Relaxed structures: TaPd3

Films of TaPd3 were cut with (001) or (100) faces. Each has the bulk's composition, and bare surfaces. Indices refer to the conventional cell of the ordered crystal (P21/m). On the hexagonal axes of the simpler crystal in which Pd and Ta aren't told apart, (001) is of the type {0001}. The in-plane lattice was held at the bulk's, and all atoms relaxed.

The (001) surface of TaPd3 (P21/m), 9.0 Å film, relaxed in r2SCAN:
16
Lattice="4.8626 0 0 0 5.495 0 0 0 19.8123" pbc="T T F"
Pd 1.653 4.121 6.439
Pd 4.132 2.758 6.48
Pd 4.132 5.485 6.48
Ta 1.605 1.374 6.714
Ta 0.107 4.121 8.654
Pd 0.132 1.374 8.828
Pd 2.51 2.753 8.77
Pd 2.51 5.489 8.77
Pd 4.066 0.006 11.042
Pd 4.066 2.742 11.042
Pd 1.581 4.121 10.984
Ta 1.607 1.374 11.158
Ta 0.108 4.121 13.099
Pd 2.444 0.01 13.332
Pd 2.444 2.737 13.332
Pd 0.06 1.374 13.373

The (001) surface of TaPd3 (P21/m), 9.0 Å film, relaxed in PBEsol:
16
Lattice="4.835 0 0 0 5.467 0 0 0 19.8123" pbc="T T F"
Pd 4.098 2.747 6.515
Pd 1.637 4.1 6.473
Pd 4.098 5.454 6.515
Ta 1.599 1.367 6.711
Ta 0.096 4.1 8.679
Pd 0.115 1.367 8.822
Pd 2.483 2.738 8.782
Pd 2.483 5.463 8.782
Pd 4.055 0.004 11.031
Pd 4.055 2.729 11.031
Pd 1.589 4.1 10.991
Ta 1.608 1.367 11.133
Ta 0.105 4.1 13.102
Pd 2.441 0.013 13.297
Pd 0.066 1.367 13.339
Pd 2.441 2.72 13.297

The (100) surface of TaPd3 (P21/m), 9.5 Å film, relaxed in r2SCAN:
32
Lattice="5.495 0 0 0 9.2603 0 0 0 21.3646" pbc="T T F"
Pd 2.751 6.379 6.553
Pd 5.492 6.379 6.553
Pd 4.121 8.719 6.849
Ta 1.374 8.707 7.155
Pd 2.754 1.884 7.317
Pd 5.488 1.884 7.317
Pd 4.121 4.244 7.629
Ta 1.374 4.274 7.777
Ta 4.121 6.799 8.791
Pd 1.374 6.783 8.896
Pd 2.759 9.195 9.332
Pd 5.483 9.195 9.332
Ta 4.121 2.358 9.593
Pd 1.374 2.317 9.671
Pd 0.005 4.704 10.069
Pd 2.743 4.704 10.069
Pd 2.752 7.252 11.296
Pd 5.49 7.252 11.296
Pd 4.121 0.379 11.693
Ta 1.374 0.338 11.771
Pd 0.012 2.761 12.033
Pd 2.736 2.761 12.033
Pd 4.121 5.174 12.469
Ta 1.374 5.158 12.574
Ta 4.121 7.682 13.587
Pd 1.374 7.712 13.736
Pd 0.007 0.812 14.048
Pd 2.741 0.812 14.048
Ta 4.121 3.25 14.21
Pd 1.374 3.238 14.516
Pd 0.003 5.577 14.811
Pd 2.744 5.577 14.811

The (100) surface of TaPd3 (P21/m), 9.5 Å film, relaxed in PBEsol:
32
Lattice="5.467 0 0 0 9.205 0 0 0 21.3646" pbc="T T F"
Pd 2.739 6.337 6.581
Pd 5.462 6.337 6.581
Pd 4.1 8.665 6.882
Ta 1.367 8.652 7.158
Pd 2.741 1.865 7.345
Pd 5.46 1.865 7.345
Pd 4.1 4.214 7.644
Ta 1.367 4.244 7.78
Ta 4.1 6.754 8.816
Pd 1.367 6.74 8.909
Pd 2.744 9.137 9.339
Pd 5.457 9.137 9.339
Ta 4.1 2.337 9.61
Pd 1.367 2.307 9.677
Pd 0.006 4.677 10.073
Pd 2.728 4.677 10.073
Pd 2.739 7.208 11.291
Pd 5.461 7.208 11.291
Pd 4.1 0.372 11.688
Ta 1.367 0.342 11.754
Pd 0.01 2.747 12.025
Pd 2.723 2.747 12.025
Ta 1.367 5.131 12.549
Pd 4.1 5.145 12.456
Ta 4.1 7.64 13.585
Pd 1.367 7.67 13.721
Pd 0.007 0.815 14.02
Pd 2.726 0.815 14.02
Ta 4.1 3.232 14.206
Pd 1.367 3.219 14.483
Pd 0.005 5.547 14.784
Pd 2.728 5.547 14.784
